Relaxed surfaces of CdSn2MnO6 (R3)

Miller indices refer to the conventional cell with roughly a = 5.4 Å, c = 14.7 Å. A slab's termination, or an adsorbate's site, needn't be the most stable one. Unless it was free, the lattice is the bulk crystal's, which may come from another functional.

A (0001) slab (6 Cd, 6 Mn, 36 O and 12 Sn atoms), relaxed in r2SCAN with the first 20 atoms held:
60
Lattice="5.4253 0 0 0 9.3969 0 0 0 28.1468" pbc="T T F"
Mn 0 3.132 12.09
Mn 2.713 7.831 12.09
O 3.762 0.05 12.988
O 0.875 1.415 12.988
O 3.501 3.233 12.988
O 1.05 4.749 12.988
O 3.588 6.113 12.988
O 0.788 7.932 12.988
Sn 2.713 1.566 13.897
Sn 0 6.265 13.897
Sn 0 0 14.306
Sn 2.713 4.698 14.306
O 1.77 0.283 15.286
O 4.295 1.391 15.286
O 2.073 3.024 15.286
O 4.483 4.982 15.286
O 1.582 6.09 15.286
O 4.786 7.722 15.286
Cd 0 3.132 16.057
Cd 2.713 7.831 16.057
Mn 2.713 4.696 7.69
Mn 0.001 9.394 7.69
O 3.495 0.046 8.056
O 1.008 1.647 8.056
O 3.639 2.999 8.055
O 0.782 4.744 8.056
O 3.72 6.346 8.056
O 0.926 7.698 8.055
Sn 0.001 3.13 9.035
Sn 2.713 7.829 9.035
Sn 2.713 1.564 9.271
Sn 0.001 6.263 9.271
O 4.463 1.816 10.339
O 1.621 2.955 10.339
O 4.769 4.621 10.34
O 1.751 6.515 10.339
O 4.334 7.654 10.339
O 2.056 9.32 10.34
Cd 2.713 4.697 11.196
Cd 0 9.396 11.196
Mn 2.712 1.566 17.013
Mn 5.424 6.265 17.013
O 0.795 1.634 17.895
O 3.729 3.193 17.894
O 0.899 4.57 17.894
O 3.507 6.332 17.895
O 1.016 7.891 17.894
O 3.612 9.269 17.894
Sn 5.424 0 18.934
Sn 2.712 4.698 18.934
Sn 5.424 3.132 19.152
Sn 2.712 7.831 19.152
O 4.786 1.518 20.186
O 1.716 3.386 20.186
O 4.346 4.492 20.186
O 2.073 6.217 20.186
O 4.429 8.084 20.186
O 1.634 9.191 20.186
Cd 2.712 1.566 20.536
Cd 5.424 6.265 20.536
